Relaxed structures from a DFT study of Sn at the coincidence interface of Cu(111) with Ta-terminated rock-salt TaN(111)

They can include metastable forms and reference structures, such as a clean host or a free molecule. Learned potentials proposed many of the starting structures, and made any amorphous part.

A slab (Cu90N27SnTa36), relaxed in r2SCAN with the first 31 atoms held:
154
Lattice="8.849 2.1896 0 -6.3207 6.5687 0 0 0 35.55" pbc="T T F"
N 3.069 7.155 13.028
N 7.215 2.768 13.059
N 2.068 4.055 13.083
N 5.17 4.877 13.058
N -0.067 6.263 13.091
N 1.239 1.227 13.166
N 4.241 1.917 13.184
N -0.879 3.367 13.219
N -2.952 5.534 13.167
Ta 1.726 5.855 14.301
Ta -3.363 7.284 14.332
Ta 0.859 2.966 14.448
Ta 3.802 3.659 14.387
Ta -1.238 5.134 14.439
Ta 4.595 6.515 14.43
Ta -0.328 8.025 14.405
Ta 2.549 8.716 14.428
Ta 6.714 4.328 14.551
Cu 2.815 2.217 16.544
Cu 1.881 4.418 16.527
Cu 0.386 6.465 16.525
Cu 2.893 6.743 16.546
Cu 5.226 2.514 16.648
Cu 4.375 4.782 16.629
Cu -4.516 6.466 16.57
Cu -1.986 6.762 16.557
Cu 0.352 1.827 16.685
Cu 7.64 2.165 16.657
Cu -0.539 4.129 16.67
Cu -2.955 4.54 16.66
Cu -2.065 2.259 17.023
Ta -1.968 2.311 6.514
Ta 0.165 0.097 6.559
Ta 3.1 0.858 6.595
Ta 5.986 1.537 6.604
Ta 0.991 3.025 6.596
Ta 3.889 3.723 6.606
Ta -4.096 4.519 6.56
Ta -1.139 5.235 6.597
Ta 1.827 5.96 6.768
N -0.328 1.807 7.836
N 5.637 3.299 7.776
N -2.408 3.97 7.842
N 0.342 4.533 7.946
N 3.697 5.447 7.868
N -4.486 6.207 7.854
N 1.386 7.846 7.856
N 2.626 2.468 7.966
N -1.628 6.892 7.967
Ta 2.211 4.318 8.974
Ta 0.206 6.408 8.977
Ta 3.055 7.142 9.145
Ta 1.236 1.204 9.242
Ta 4.444 2.148 9.245
Ta 7.24 2.853 9.246
Ta 5.263 4.911 9.247
Ta -0.884 3.351 9.285
Ta -2.945 5.56 9.253
N 3.085 0.852 10.246
N 1.028 3.056 10.319
N -1.098 5.266 10.317
N 3.735 3.795 10.462
N 1.743 5.876 10.495
N -0.266 7.945 10.476
N 4.606 6.54 10.616
N 2.517 8.711 10.626
N 6.736 4.345 10.798
Ta 5.392 3.071 11.745
Ta -4.46 6.226 11.729
Ta -0.267 1.835 11.767
Ta 2.562 2.368 11.754
Ta -2.371 4.015 11.764
Ta 0.362 4.545 11.761
Ta -1.74 6.815 11.754
Ta 3.384 5.315 11.922
Ta 1.241 7.536 11.933
Cu 1.74 1.474 18.728
Cu 4.215 1.508 18.719
Cu 3.031 3.709 18.653
Cu -0.814 5.837 18.663
Cu -3.317 5.915 18.727
Cu 1.717 5.878 18.651
Cu 4.265 5.978 18.724
Cu 0.359 8.036 18.741
Cu 2.939 8.104 18.665
Cu 0.535 3.626 18.753
Cu -0.81 1.456 18.878
Cu -2.036 3.731 18.878
Cu 5.47 3.712 18.86
Cu 0.478 0.767 20.832
Cu 2.985 0.774 20.813
Cu 4.23 2.95 20.826
Cu 1.743 2.959 20.803
Cu -4.609 5.17 20.791
Cu -2.076 5.178 20.836
Cu 0.455 5.154 20.767
Cu 2.981 5.152 20.755
Cu 5.498 5.165 20.85
Cu -0.823 7.324 20.799
Cu 1.719 7.34 20.762
Cu 6.768 2.944 20.855
Cu -0.791 2.968 20.858
Cu -2.074 2.226 22.896
Cu 0.454 2.235 22.883
Cu 2.979 2.225 22.884
Cu 5.517 2.222 22.88
Cu 8.052 2.219 22.88
Cu -3.346 4.41 22.88
Cu -0.812 4.43 22.885
Cu 1.714 4.421 22.859
Cu 4.235 4.407 22.879
Cu -4.599 6.6 22.881
Cu -2.073 6.611 22.887
Cu 0.461 6.608 22.86
Cu 2.981 6.597 22.854
Cu 1.682 1.515 24.914
Cu 4.28 1.519 24.918
Cu 2.97 3.694 24.949
Cu -3.337 5.834 24.915
Cu 1.718 5.877 24.948
Cu 4.239 5.859 24.948
Cu 0.47 8.069 24.95
Cu -0.818 1.497 24.951
Cu -2.074 3.68 24.951
Cu 0.442 3.7 24.95
Cu 5.513 3.691 24.95
Cu -0.799 5.882 24.951
Cu 2.981 8.053 24.95
Cu 0.378 0.758 27.035
Cu -0.812 2.948 27.023
Cu 1.678 3.016 27.037
Cu 4.272 3.023 27.035
Cu 6.763 2.96 27.024
Cu -4.64 5.083 27.038
Cu -2.034 5.087 27.035
Cu 2.97 5.148 27.032
Cu 0.457 5.152 27.032
Cu 5.513 5.151 27.024
Cu -0.741 7.337 27.038
Cu 1.718 7.328 27.032
Sn 2.979 0.765 27.099
Cu -2.078 2.228 29.065
Cu 0.45 2.216 29.098
Cu 5.499 2.233 29.098
Cu 8.014 2.216 29.093
Cu -3.332 4.423 29.099
Cu -0.793 4.402 29.091
Cu 1.718 4.425 29.1
Cu 4.246 4.441 29.092
Cu 0.457 6.598 29.102
Cu 2.97 6.604 29.102
Cu 2.979 2.28 29.237
Cu -4.651 6.58 29.241
Cu -2.031 6.58 29.239

A slab (Cu90N27SnTa36), relaxed in r2SCAN with the first 31 atoms held:
154
Lattice="8.849 2.1896 0 -6.3207 6.5687 0 0 0 35.55" pbc="T T F"
N 3.069 7.155 13.028
N 7.215 2.768 13.059
N 2.068 4.055 13.083
N 5.17 4.877 13.058
N -0.067 6.263 13.091
N 1.239 1.227 13.166
N 4.241 1.917 13.184
N -0.879 3.367 13.219
N -2.952 5.534 13.167
Ta 1.726 5.855 14.301
Ta -3.363 7.284 14.332
Ta 0.859 2.966 14.448
Ta 3.802 3.659 14.387
Ta -1.238 5.134 14.439
Ta 4.595 6.515 14.43
Ta -0.328 8.025 14.405
Ta 2.549 8.716 14.428
Ta 6.714 4.328 14.551
Cu 2.815 2.217 16.544
Cu 1.881 4.418 16.527
Cu 0.386 6.465 16.525
Cu 2.893 6.743 16.546
Cu 5.226 2.514 16.648
Cu 4.375 4.782 16.629
Cu -4.516 6.466 16.57
Cu -1.986 6.762 16.557
Cu 0.352 1.827 16.685
Cu 7.64 2.165 16.657
Cu -0.539 4.129 16.67
Cu -2.955 4.54 16.66
Cu -2.065 2.259 17.023
Ta -1.972 2.308 6.516
Ta 0.163 0.095 6.563
Ta 3.097 0.856 6.596
Ta 5.985 1.534 6.605
Ta 0.99 3.022 6.598
Ta 3.887 3.721 6.606
Ta -4.098 4.519 6.563
Ta -1.142 5.234 6.598
Ta 1.826 5.958 6.771
N -0.33 1.806 7.838
N 5.633 3.295 7.778
N -2.409 3.967 7.844
N 0.339 4.531 7.947
N 3.697 5.442 7.87
N -4.489 6.206 7.858
N 1.382 7.846 7.859
N 2.627 2.466 7.967
N -1.63 6.894 7.968
Ta 2.208 4.316 8.974
Ta 0.203 6.406 8.977
Ta 3.05 7.137 9.14
Ta 1.235 1.206 9.245
Ta 4.443 2.147 9.248
Ta 7.237 2.853 9.247
Ta 5.262 4.908 9.248
Ta -0.884 3.35 9.287
Ta -2.943 5.56 9.254
N 3.083 0.85 10.246
N 1.027 3.057 10.321
N -1.099 5.265 10.319
N 3.734 3.795 10.463
N 1.742 5.875 10.496
N -0.267 7.944 10.476
N 4.605 6.54 10.613
N 2.517 8.709 10.622
N 6.735 4.345 10.799
Ta 5.391 3.07 11.746
Ta -4.461 6.226 11.729
Ta -0.268 1.833 11.767
Ta 2.561 2.367 11.754
Ta -2.373 4.015 11.764
Ta 0.361 4.545 11.762
Ta -1.74 6.815 11.755
Ta 3.385 5.316 11.923
Ta 1.241 7.537 11.933
Cu 1.718 5.874 18.648
Cu 1.739 1.469 18.73
Cu 4.213 1.506 18.721
Cu 3.03 3.706 18.652
Cu -0.813 5.835 18.663
Cu -3.315 5.912 18.729
Cu 4.267 5.974 18.725
Cu 0.359 8.034 18.741
Cu 2.94 8.099 18.663
Cu 0.535 3.619 18.75
Cu -0.81 1.45 18.878
Cu -2.032 3.727 18.883
Cu 5.47 3.709 18.862
Cu 0.475 0.756 20.836
Cu 2.984 0.768 20.818
Cu 1.742 2.95 20.802
Cu 4.229 2.946 20.828
Cu 0.456 5.145 20.76
Cu 2.982 5.146 20.752
Cu -4.608 5.164 20.791
Cu -2.075 5.172 20.839
Cu -0.825 7.321 20.797
Cu 1.718 7.333 20.755
Cu 6.765 2.941 20.86
Cu -0.787 2.955 20.863
Cu 5.5 5.161 20.854
Cu 1.713 4.411 22.847
Cu 0.455 6.598 22.846
Cu 2.98 6.595 22.844
Cu -2.075 2.221 22.904
Cu 0.462 2.215 22.893
Cu 2.977 2.216 22.888
Cu 5.503 2.214 22.887
Cu 8.042 2.209 22.881
Cu -3.343 4.417 22.887
Cu -0.808 4.417 22.88
Cu 4.234 4.408 22.876
Cu -4.599 6.595 22.888
Cu -2.076 6.606 22.89
Cu -0.812 1.484 24.95
Cu 0.451 3.679 24.936
Cu 2.973 3.679 24.937
Cu 5.501 3.678 24.947
Cu -0.811 5.871 24.936
Cu 1.713 5.867 24.92
Cu 4.24 5.868 24.936
Cu 2.981 8.049 24.938
Cu 0.448 8.051 24.939
Cu 1.72 1.484 24.958
Cu 4.242 1.489 24.953
Cu -2.079 3.685 24.953
Cu -3.34 5.869 24.953
Cu 0.455 0.747 26.997
Cu 2.989 0.744 27.026
Cu -0.818 2.948 26.993
Cu 1.709 2.94 27
Cu 4.232 2.939 27.001
Cu 6.763 2.937 26.993
Cu -4.602 5.13 27
Cu -2.076 5.149 27.019
Cu 0.446 5.138 26.99
Cu 2.973 5.133 26.988
Cu 5.504 5.135 26.999
Cu -0.827 7.316 27.014
Cu 1.709 7.321 26.993
Cu -2.079 2.207 29.03
Cu 0.439 2.206 29.032
Cu 8.03 2.213 29.029
Cu 1.716 4.398 29.029
Cu 4.234 4.406 29.033
Cu 2.969 6.582 29.03
Cu 2.95 2.243 29.06
Cu 5.518 2.249 29.053
Cu -3.364 4.364 29.056
Cu -0.792 4.365 29.054
Cu -4.654 6.582 29.06
Cu 0.485 6.589 29.051
Sn -2.081 6.59 29.678

A slab (Cu91N27SnTa36), relaxed in r2SCAN with the first 31 atoms held:
155
Lattice="8.849 2.1896 0 -6.3207 6.5687 0 0 0 35.55" pbc="T T F"
N 3.069 7.155 13.028
N 7.215 2.768 13.059
N 2.068 4.055 13.083
N 5.17 4.877 13.058
N -0.067 6.263 13.091
N 1.239 1.227 13.166
N 4.241 1.917 13.184
N -0.879 3.367 13.219
N -2.952 5.534 13.167
Ta 1.726 5.855 14.301
Ta -3.363 7.284 14.332
Ta 0.859 2.966 14.448
Ta 3.802 3.659 14.387
Ta -1.238 5.134 14.439
Ta 4.595 6.515 14.43
Ta -0.328 8.025 14.405
Ta 2.549 8.716 14.428
Ta 6.714 4.328 14.551
Cu 2.815 2.217 16.544
Cu 1.881 4.418 16.527
Cu 0.386 6.465 16.525
Cu 2.893 6.743 16.546
Cu 5.226 2.514 16.648
Cu 4.375 4.782 16.629
Cu -4.516 6.466 16.57
Cu -1.986 6.762 16.557
Cu 0.352 1.827 16.685
Cu 7.64 2.165 16.657
Cu -0.539 4.129 16.67
Cu -2.955 4.54 16.66
Cu -2.065 2.259 17.023
Sn 1.317 7.637 4.366
Ta -1.862 2.439 6.411
Ta -3.945 4.584 6.427
Ta 0.244 0.199 6.518
Ta 3.152 0.907 6.611
Ta 1.047 3.089 6.609
Ta -1.068 5.272 6.554
Ta 6.027 1.58 6.734
Ta 3.991 3.825 6.698
Ta 1.845 5.955 6.759
N 5.805 3.457 7.712
N -0.292 1.871 7.827
N -2.354 4.03 7.808
N 3.711 5.633 7.763
N -4.436 6.183 7.829
N 1.55 7.827 7.821
N 2.554 2.432 8.005
N 0.437 4.619 7.987
N -1.643 6.806 7.983
Ta 4.456 2.147 9.033
Ta 2.336 4.323 9.014
Ta 0.224 6.495 9.022
Ta 1.267 1.194 9.228
Ta 7.287 2.844 9.201
Ta 5.231 4.981 9.195
Ta 3.122 7.162 9.21
Ta -0.844 3.391 9.279
Ta -2.94 5.579 9.268
N 3.144 0.909 10.243
N 1.057 3.068 10.308
N -1.075 5.285 10.323
N 3.838 3.719 10.482
N 1.749 5.871 10.513
N -0.333 8.031 10.471
N 6.722 4.343 10.71
N 4.634 6.521 10.688
N 2.497 8.723 10.67
Ta -4.466 6.232 11.722
Ta -0.263 1.843 11.754
Ta 2.547 2.357 11.762
Ta 5.437 3.081 11.842
Ta -2.355 4.008 11.761
Ta 0.367 4.543 11.772
Ta -1.742 6.803 11.762
Ta 3.372 5.324 11.917
Ta 1.238 7.527 11.908
Cu 1.717 5.875 18.648
Cu 1.74 1.469 18.728
Cu 4.214 1.506 18.72
Cu 3.03 3.706 18.652
Cu -0.814 5.834 18.662
Cu -3.315 5.912 18.729
Cu 4.267 5.975 18.726
Cu 0.359 8.033 18.74
Cu 2.94 8.1 18.667
Cu 0.535 3.62 18.752
Cu -0.81 1.452 18.881
Cu -2.034 3.728 18.882
Cu 5.47 3.71 18.863
Cu 2.981 5.146 20.749
Cu 0.477 0.756 20.835
Cu 2.984 0.767 20.818
Cu 1.741 2.949 20.802
Cu 4.226 2.945 20.828
Cu 0.455 5.146 20.761
Cu -4.607 5.164 20.791
Cu -2.075 5.173 20.84
Cu -0.827 7.321 20.798
Cu 1.716 7.332 20.756
Cu 6.763 2.937 20.859
Cu -0.79 2.958 20.862
Cu 5.499 5.162 20.855
Cu 1.713 4.412 22.846
Cu 0.454 6.601 22.847
Cu 2.979 6.595 22.841
Cu -2.077 2.219 22.9
Cu 0.459 2.217 22.89
Cu 2.975 2.217 22.89
Cu 5.5 2.215 22.887
Cu 8.043 2.21 22.876
Cu -3.343 4.417 22.888
Cu -0.809 4.419 22.882
Cu 4.233 4.409 22.875
Cu -4.599 6.594 22.888
Cu -2.077 6.607 22.893
Cu -0.814 1.486 24.947
Cu -2.078 3.683 24.947
Cu 0.45 3.681 24.936
Cu 2.97 3.682 24.936
Cu 5.5 3.681 24.945
Cu -0.811 5.875 24.938
Cu 1.713 5.87 24.918
Cu 4.238 5.871 24.933
Cu 0.448 8.058 24.934
Cu 2.978 8.052 24.936
Cu 1.713 1.487 24.952
Cu 4.239 1.493 24.954
Cu -3.341 5.871 24.953
Cu 0.446 0.749 27.001
Cu 2.974 0.753 27.009
Cu -0.817 2.942 26.997
Cu 1.708 2.943 26.999
Cu 4.233 2.946 27.001
Cu 6.764 2.943 26.997
Cu -4.611 5.131 27
Cu -2.079 5.135 27.002
Cu 0.448 5.134 26.991
Cu 2.971 5.134 26.991
Cu 5.501 5.135 26.998
Cu -0.817 7.324 27
Cu 1.709 7.321 26.991
Cu -2.084 2.212 29.038
Cu 0.445 2.209 29.04
Cu 2.972 2.211 29.045
Cu 5.501 2.213 29.04
Cu 8.029 2.21 29.038
Cu -3.346 4.401 29.041
Cu -0.816 4.401 29.039
Cu 1.709 4.401 29.037
Cu 4.237 4.402 29.039
Cu -4.611 6.589 29.045
Cu -2.081 6.591 29.044
Cu 0.447 6.59 29.037
Cu 2.973 6.589 29.037

A slab (Cu91N27SnTa36), relaxed in r2SCAN with the first 31 atoms held:
155
Lattice="8.849 2.1896 0 -6.3207 6.5687 0 0 0 35.55" pbc="T T F"
N 3.069 7.155 13.028
N 7.215 2.768 13.059
N 2.068 4.055 13.083
N 5.17 4.877 13.058
N -0.067 6.263 13.091
N 1.239 1.227 13.166
N 4.241 1.917 13.184
N -0.879 3.367 13.219
N -2.952 5.534 13.167
Ta 1.726 5.855 14.301
Ta -3.363 7.284 14.332
Ta 0.859 2.966 14.448
Ta 3.802 3.659 14.387
Ta -1.238 5.134 14.439
Ta 4.595 6.515 14.43
Ta -0.328 8.025 14.405
Ta 2.549 8.716 14.428
Ta 6.714 4.328 14.551
Cu 2.815 2.217 16.544
Cu 1.881 4.418 16.527
Cu 0.386 6.465 16.525
Cu 2.893 6.743 16.546
Cu 5.226 2.514 16.648
Cu 4.375 4.782 16.629
Cu -4.516 6.466 16.57
Cu -1.986 6.762 16.557
Cu 0.352 1.827 16.685
Cu 7.64 2.165 16.657
Cu -0.539 4.129 16.67
Cu -2.955 4.54 16.66
Cu -2.065 2.259 17.023
Sn 0.838 1.478 4.296
Ta -1.955 2.285 6.457
Ta -4.062 4.487 6.546
Ta 3.125 0.854 6.551
Ta 5.984 1.525 6.567
Ta 1.02 3.068 6.612
Ta 3.926 3.715 6.596
Ta -1.13 5.228 6.574
Ta -6.186 6.597 6.609
Ta 1.835 5.939 6.79
N -0.329 1.802 7.811
N 5.655 3.289 7.764
N -2.397 3.949 7.823
N -4.444 6.192 7.814
N 3.705 5.436 7.859
N 1.337 7.808 7.905
N 2.644 2.46 7.958
N 0.328 4.555 7.966
N -1.606 6.89 7.952
Ta 2.222 4.317 8.996
Ta 0.2 6.393 8.988
Ta 1.247 1.171 9.206
Ta 4.438 2.158 9.24
Ta 7.246 2.861 9.248
Ta 5.259 4.91 9.241
Ta -2.939 5.548 9.236
Ta 3.083 7.147 9.155
Ta -0.873 3.335 9.276
N 3.089 0.841 10.233
N 1.034 3.027 10.302
N -1.109 5.253 10.329
N 3.74 3.797 10.475
N 1.746 5.88 10.507
N -0.267 7.952 10.477
N 4.614 6.538 10.626
N 2.518 8.718 10.631
N 6.729 4.353 10.797
Ta 2.563 2.361 11.747
Ta 5.393 3.068 11.75
Ta -4.458 6.232 11.728
Ta -0.268 1.844 11.771
Ta -2.369 4.021 11.768
Ta 0.366 4.531 11.75
Ta -1.74 6.816 11.753
Ta 3.386 5.316 11.938
Ta 1.241 7.536 11.935
Cu 1.718 5.872 18.647
Cu 1.741 1.467 18.728
Cu 4.214 1.504 18.72
Cu 3.031 3.703 18.651
Cu -0.813 5.832 18.662
Cu -3.315 5.91 18.729
Cu 4.268 5.972 18.726
Cu 0.359 8.03 18.739
Cu 2.941 8.097 18.665
Cu 0.535 3.617 18.751
Cu -0.81 1.448 18.879
Cu -2.033 3.726 18.881
Cu 5.47 3.707 18.862
Cu 2.981 5.142 20.748
Cu 0.477 0.753 20.833
Cu 2.985 0.764 20.819
Cu 1.742 2.945 20.801
Cu 4.227 2.942 20.827
Cu 0.455 5.142 20.759
Cu -4.606 5.16 20.791
Cu -2.074 5.169 20.84
Cu -0.826 7.317 20.797
Cu 1.717 7.329 20.755
Cu 6.764 2.934 20.857
Cu -0.789 2.953 20.861
Cu 5.5 5.159 20.854
Cu 1.714 4.408 22.845
Cu 0.454 6.596 22.846
Cu 2.979 6.59 22.84
Cu -2.076 2.215 22.899
Cu 0.46 2.212 22.89
Cu 2.976 2.212 22.89
Cu 5.501 2.211 22.886
Cu 8.044 2.205 22.875
Cu -3.342 4.412 22.887
Cu -0.808 4.415 22.881
Cu 4.233 4.404 22.875
Cu -4.599 6.59 22.887
Cu -2.077 6.602 22.893
Cu -0.813 1.48 24.946
Cu -2.077 3.678 24.947
Cu 0.451 3.676 24.935
Cu 2.971 3.677 24.936
Cu 5.501 3.675 24.945
Cu -0.81 5.869 24.937
Cu 1.713 5.865 24.918
Cu 4.239 5.865 24.933
Cu 2.979 8.047 24.935
Cu 0.449 8.053 24.934
Cu 1.713 1.482 24.951
Cu 4.24 1.488 24.954
Cu -3.34 5.865 24.952
Cu 0.447 0.743 27
Cu 2.975 0.747 27.008
Cu -0.816 2.936 26.996
Cu 1.709 2.937 26.998
Cu 4.234 2.939 27.001
Cu 6.765 2.937 26.996
Cu -4.61 5.125 26.999
Cu -2.078 5.129 27.002
Cu 0.449 5.128 26.991
Cu 2.972 5.128 26.99
Cu 5.502 5.129 26.997
Cu -0.816 7.318 26.999
Cu 1.71 7.315 26.99
Cu -2.083 2.205 29.037
Cu 0.446 2.203 29.039
Cu 2.973 2.204 29.044
Cu 5.502 2.206 29.039
Cu 8.03 2.203 29.037
Cu -3.345 4.394 29.04
Cu -0.816 4.394 29.038
Cu 1.71 4.394 29.036
Cu 4.238 4.395 29.039
Cu -4.61 6.582 29.044
Cu -2.08 6.584 29.044
Cu 0.448 6.583 29.036
Cu 2.974 6.582 29.036

A slab (Cu91N27SnTa36), relaxed in r2SCAN with the first 31 atoms held:
155
Lattice="8.849 2.1896 0 -6.3207 6.5687 0 0 0 35.55" pbc="T T F"
N 3.069 7.155 13.028
N 7.215 2.768 13.059
N 2.068 4.055 13.083
N 5.17 4.877 13.058
N -0.067 6.263 13.091
N 1.239 1.227 13.166
N 4.241 1.917 13.184
N -0.879 3.367 13.219
N -2.952 5.534 13.167
Ta 1.726 5.855 14.301
Ta -3.363 7.284 14.332
Ta 0.859 2.966 14.448
Ta 3.802 3.659 14.387
Ta -1.238 5.134 14.439
Ta 4.595 6.515 14.43
Ta -0.328 8.025 14.405
Ta 2.549 8.716 14.428
Ta 6.714 4.328 14.551
Cu 2.815 2.217 16.544
Cu 1.881 4.418 16.527
Cu 0.386 6.465 16.525
Cu 2.893 6.743 16.546
Cu 5.226 2.514 16.648
Cu 4.375 4.782 16.629
Cu -4.516 6.466 16.57
Cu -1.986 6.762 16.557
Cu 0.352 1.827 16.685
Cu 7.64 2.165 16.657
Cu -0.539 4.129 16.67
Cu -2.955 4.54 16.66
Cu -2.065 2.259 17.023
Sn -2.691 5.146 4.298
Ta 0.132 0.133 6.546
Ta -1.993 2.324 6.46
Ta 3.093 0.882 6.554
Ta 5.981 1.573 6.594
Ta 0.984 3.034 6.573
Ta 3.877 3.72 6.571
Ta -4.166 4.495 6.611
Ta -1.094 5.263 6.614
Ta 1.807 5.969 6.791
N -0.347 1.819 7.818
N 5.628 3.315 7.765
N -2.413 3.968 7.818
N -4.503 6.25 7.819
N 1.374 7.855 7.849
N 3.659 5.397 7.915
N 2.625 2.49 7.952
N 0.363 4.519 7.967
N -1.635 6.91 7.959
Ta 2.194 4.314 8.985
Ta 0.205 6.42 9.001
Ta 1.225 1.214 9.23
Ta 4.454 2.143 9.24
Ta 7.239 2.85 9.242
Ta 5.271 4.916 9.249
Ta -2.975 5.572 9.216
Ta 3.058 7.167 9.152
Ta -0.899 3.361 9.277
N 3.075 0.855 10.233
N 1.014 3.049 10.332
N -1.127 5.274 10.302
N 3.741 3.794 10.464
N 1.746 5.879 10.507
N -0.265 7.95 10.491
N 4.613 6.541 10.619
N 2.517 8.716 10.632
N 6.741 4.34 10.797
Ta -4.455 6.228 11.727
Ta -1.747 6.817 11.748
Ta -0.263 1.836 11.771
Ta 2.563 2.366 11.753
Ta 5.388 3.073 11.751
Ta -2.363 4.015 11.767
Ta 0.349 4.55 11.752
Ta 3.383 5.316 11.922
Ta 1.242 7.538 11.95
Cu 1.71 5.862 18.647
Cu 1.735 1.457 18.729
Cu 4.207 1.495 18.719
Cu 3.024 3.695 18.652
Cu -0.821 5.822 18.661
Cu -3.322 5.9 18.731
Cu 4.26 5.962 18.728
Cu 0.351 8.021 18.736
Cu 2.935 8.087 18.667
Cu 0.528 3.606 18.751
Cu -0.816 1.438 18.878
Cu -2.042 3.717 18.884
Cu 5.464 3.699 18.861
Cu 2.969 5.127 20.749
Cu 0.466 0.737 20.834
Cu 2.974 0.749 20.819
Cu 1.73 2.93 20.802
Cu 4.216 2.927 20.825
Cu -4.618 5.145 20.793
Cu 0.443 5.126 20.759
Cu -2.086 5.154 20.842
Cu -0.837 7.301 20.796
Cu 1.705 7.313 20.755
Cu -0.801 2.937 20.862
Cu 6.753 2.918 20.856
Cu 5.488 5.143 20.855
Cu 1.699 4.388 22.846
Cu 0.439 6.576 22.846
Cu 2.964 6.57 22.841
Cu -2.091 2.194 22.9
Cu 0.445 2.192 22.89
Cu 2.962 2.192 22.89
Cu 5.486 2.19 22.885
Cu 8.029 2.185 22.875
Cu -3.358 4.392 22.889
Cu -0.823 4.394 22.883
Cu 4.218 4.384 22.875
Cu -4.614 6.57 22.888
Cu -2.091 6.583 22.894
Cu -0.831 1.456 24.946
Cu -2.095 3.654 24.948
Cu 0.433 3.652 24.936
Cu 2.954 3.653 24.936
Cu 5.483 3.652 24.945
Cu -0.828 5.845 24.938
Cu 1.696 5.841 24.919
Cu 4.221 5.841 24.934
Cu 0.431 8.029 24.933
Cu 2.962 8.023 24.936
Cu 1.696 1.458 24.952
Cu 4.222 1.464 24.954
Cu -3.358 5.842 24.953
Cu 0.428 0.717 27.001
Cu -0.835 2.91 26.997
Cu 1.689 2.911 26.999
Cu 4.215 2.914 27.001
Cu 6.746 2.911 26.997
Cu -4.629 5.099 27
Cu -2.097 5.103 27.002
Cu 0.429 5.102 26.991
Cu 2.953 5.102 26.991
Cu 5.482 5.103 26.998
Cu -3.365 7.29 27.009
Cu -0.835 7.292 27
Cu 1.691 7.289 26.991
Cu 0.425 2.176 29.04
Cu 2.953 2.178 29.045
Cu 5.482 2.179 29.04
Cu 8.01 2.176 29.038
Cu -3.365 4.368 29.041
Cu -0.836 4.367 29.039
Cu 1.69 4.367 29.037
Cu 4.217 4.369 29.039
Cu 6.746 4.368 29.038
Cu -4.63 6.555 29.045
Cu -2.1 6.558 29.045
Cu 0.428 6.556 29.037
Cu 2.954 6.556 29.037
